Relaxed surfaces of CsRbCd3Te4 (Ima2)

Miller indices refer to the conventional cell with roughly a = 15.2 Å, b = 13.0 Å, c = 6.7 Å. A slab's termination, or an adsorbate's site, needn't be the most stable one. Unless it was free, the lattice is the bulk crystal's, which may come from another functional.

A (100) slab (12 Cd, 4 Cs, 4 Rb and 16 Te atoms), relaxed in r2SCAN+rVV10:
36
Lattice="6.6752 0 0 0 12.9776 0 0 0 31.7828" pbc="T T F"
Cs 4.803 1.474 8.621
Rb 5.207 7.967 8.992
Te 1.479 1.7 10.29
Te 4.765 4.744 10.319
Te 1.847 8.181 10.325
Te 5.221 11.242 10.337
Cd 6.672 3.576 11.979
Cd 3.247 6.431 12.046
Cd 3.331 10.06 12.012
Cd 0.044 12.976 12.028
Cd 3.265 2.937 12.076
Cd 0.082 9.487 12.105
Te 5.158 1.692 13.724
Te 4.868 8.133 13.687
Te 1.77 4.772 13.806
Te 1.574 11.354 13.784
Rb 5.106 4.868 15.848
Rb 1.768 1.621 15.935
Cs 1.573 8.088 15.902
Cs 4.911 11.379 15.88
Te 5.107 1.717 17.977
Te 4.912 8.113 17.999
Te 1.82 4.797 18.059
Te 1.53 11.334 18.096
Cd 6.585 0.058 19.737
Cd 6.603 3.552 19.707
Cd 3.42 9.98 19.678
Cd 3.334 2.912 19.803
Cd 3.382 6.49 19.755
Cd 6.669 9.406 19.771
Te 1.884 8.225 21.446
Te 1.427 1.745 21.464
Te 4.817 4.788 21.493
Te 5.185 11.285 21.458
Rb 1.869 11.5 22.791
Cs 1.465 5.015 23.162

A (100) slab (12 Cd, 4 Cs, 4 Rb and 16 Te atoms), relaxed in r2SCAN+rVV10 with the first 14 atoms held:
36
Lattice="6.6752 0 0 0 12.9776 0 0 0 29.6578" pbc="T T F"
Rb 1.782 1.618 13.766
Rb 5.12 4.871 13.766
Cs 1.548 8.075 13.766
Cs 4.885 11.392 13.766
Te 5.156 1.703 15.891
Te 1.819 4.786 15.891
Te 4.863 8.147 15.907
Te 1.526 11.319 15.907
Cd 6.653 0 17.617
Cd 3.339 2.957 17.625
Cd 0.001 3.532 17.625
Cd 3.316 6.489 17.617
Cd 0.001 9.446 17.609
Cd 3.339 10.021 17.609
Te 1.493 1.666 8.535
Te 4.83 4.823 8.535
Te 1.818 8.14 8.568
Te 5.155 11.327 8.568
Cd 3.435 2.885 10.061
Cd 0.098 3.604 10.061
Cd 6.538 9.375 10.067
Cd 3.2 10.092 10.067
Cd 6.655 0.031 10.225
Cd 3.318 6.458 10.225
Te 5.136 1.721 12.005
Te 1.798 4.768 12.005
Te 4.871 8.121 11.982
Te 1.533 11.346 11.982
Te 1.781 8.157 19.449
Te 5.118 11.309 19.449
Te 1.548 1.66 19.452
Te 4.886 4.829 19.452
Rb 5.102 8.082 20.882
Rb 1.764 11.384 20.882
Cs 4.906 1.572 21.224
Cs 1.568 4.917 21.224

A (321) slab (18 Cd, 6 Cs, 6 Rb and 24 Te atoms), relaxed in r2SCAN+rVV10 with the first 18 atoms held:
54
Lattice="10.6092 0 0 -3.7374 18.2397 0 0 0 25.3048" pbc="T T F"
Cd -0.054 7.389 11.638
Cd -0.826 11.761 11.784
Cd -1.583 16.169 11.954
Te 2.807 7.758 12.278
Te 1.917 12.275 12.316
Te 1.015 17.139 12.395
Te 3.916 3.365 12.481
Cs 5.462 10.709 12.614
Cs 4.483 15.312 12.576
Rb 7.385 1.795 12.719
Rb 6.445 6.36 12.714
Te -2.594 13.711 12.85
Te -3.484 18.228 12.889
Te -0.672 4.848 12.989
Te -1.508 9.314 13.074
Cd 2.853 0.924 13.373
Cd 2.093 5.299 13.508
Cd 1.348 9.71 13.667
Cd 8.573 1.939 8.622
Te 0.739 2.4 8.712
Cd 7.83 6.685 8.868
Te -0.063 6.945 8.856
Cd 6.838 10.845 8.935
Te -1.151 11.79 8.959
Cs 2.322 10.096 9.14
Te -1.82 16.333 9.061
Cs 3.356 5.349 9.245
Te 5.748 8.353 9.228
Te 5.037 12.937 9.3
Te 4.072 17.699 9.397
Rb 4.283 1.019 9.532
Te 7.03 4.061 9.521
Rb 1.521 14.727 9.458
Cd 7.597 13.919 9.811
Cd 6.84 18.13 10.043
Cd -0.55 4.364 10.217
Cd 1.868 12.715 15.1
Cd 1.286 17.193 15.251
Cd 4.3 3.229 15.506
Te 6.853 4.296 15.873
Rb -2.014 11.727 15.915
Te 4.873 13.018 15.887
Cs -0.305 2.428 16.028
Rb -1.015 7.056 16.007
Cs -3.049 16.064 15.953
Te 4.01 17.684 15.958
Te 6.201 8.807 16.211
Te 3.147 0.803 16.26
Te 2.415 5.369 16.342
Cd 5.018 6.345 16.328
Te 1.319 10.144 16.452
Cd 4.045 10.395 16.534
Te 0.551 14.675 16.582
Cd 3.322 15.168 16.698

A (010) slab (12 Cd, 4 Cs, 4 Rb and 16 Te atoms), relaxed in r2SCAN+rVV10 with the first 16 atoms held:
36
Lattice="6.6752 0 0 0 15.4028 0 0 0 28.7826" pbc="T T F"
Cs 1.548 11.552 12.733
Te 1.819 1.726 12.849
Rb 5.12 3.851 12.765
Te 1.819 5.976 12.849
Te 4.863 9.411 12.805
Te 4.863 13.693 12.805
Cd 0.001 7.71 14.104
Cd 0.001 15.394 14.104
Cd 3.339 7.71 14.679
Cd 3.339 15.394 14.679
Te 5.156 1.726 15.933
Te 5.156 5.976 15.933
Rb 1.782 3.851 16.018
Te 1.526 9.411 15.977
Cs 4.885 11.552 16.05
Te 1.526 13.693 15.977
Cs 1.681 3.851 9.336
Rb 5.017 11.552 9.517
Te 1.685 9.494 9.56
Te 1.685 13.611 9.56
Te 5.011 1.835 9.695
Te 5.011 5.866 9.695
Cd 0.005 7.722 10.753
Cd 0.005 15.383 10.753
Cd 3.316 0.011 10.896
Cd 3.316 7.691 10.896
Cd 6.653 0.011 17.887
Cd 6.653 7.691 17.887
Cd 3.343 7.722 18.03
Cd 3.343 15.383 18.03
Te 1.674 1.835 19.088
Te 1.674 5.866 19.088
Te 5.022 9.494 19.222
Te 5.022 13.611 19.222
Rb 1.679 11.552 19.266
Cs 5.019 3.851 19.446

A (211) slab (18 Cd, 6 Cs, 6 Rb and 24 Te atoms), relaxed in r2SCAN+rVV10 with the first 20 atoms held:
54
Lattice="10.6092 0 0 4.7719 13.3754 0 0 0 30.4846" pbc="T T F"
Cd 7.684 6.674 12.892
Cd 15.374 13.362 12.892
Cs 3.362 5.444 13.422
Te 7.001 3.977 13.508
Te 10.426 7.034 13.538
Cd 9.857 4.207 14.182
Cd 6.926 10.889 14.192
Te 5.915 8.283 14.424
Cs 12.993 9.901 14.572
Te 9.524 11.713 14.868
Te 5.025 12.638 15.626
Rb 7.385 1.052 15.927
Te 3.916 2.631 16.102
Cd 2.853 0.042 16.335
Cd 10.555 6.735 16.325
Te 9.937 3.932 16.975
Te 2.807 6.927 17.038
Rb 6.445 5.464 17.099
Cd 2.093 4.234 17.593
Cd 9.784 10.922 17.593
Te 9.809 13.002 8.489
Cd 5.613 2.357 8.703
Cs 1.422 0.998 8.772
Te 8.422 2.587 8.786
Te 3.658 4.03 9.518
Cd 7.483 0.001 9.611
Cs 10.796 5.708 9.895
Cd 4.719 6.529 9.857
Te 7.333 7.446 10.166
Te 13.513 8.476 10.708
Rb 9.962 10.224 11.211
Te 6.592 11.768 11.442
Cd 8.479 2.495 11.627
Cd 5.441 9.2 11.602
Te 11.311 2.688 12.319
Te 12.614 13.021 12.311
Rb 4.275 1.223 12.469
Cs 5.48 9.69 18.097
Te 9.087 8.226 18.188
Te 12.513 11.326 18.241
Cd 4.339 1.747 18.938
Cd 11.927 8.44 18.881
Te 8.013 12.537 19.094
Cs 10.388 0.751 19.409
Te 6.886 2.595 19.683
Te 2.424 3.534 20.345
Rb 9.602 5.303 20.466
Cd 5.028 4.464 20.608
Cd 12.925 10.882 20.926
Te 6.168 6.896 21.071
Rb 8.305 9.876 21.563
Te 11.928 8.304 21.714
Cd 4.14 8.495 21.884
Te 4.739 11.214 22.116
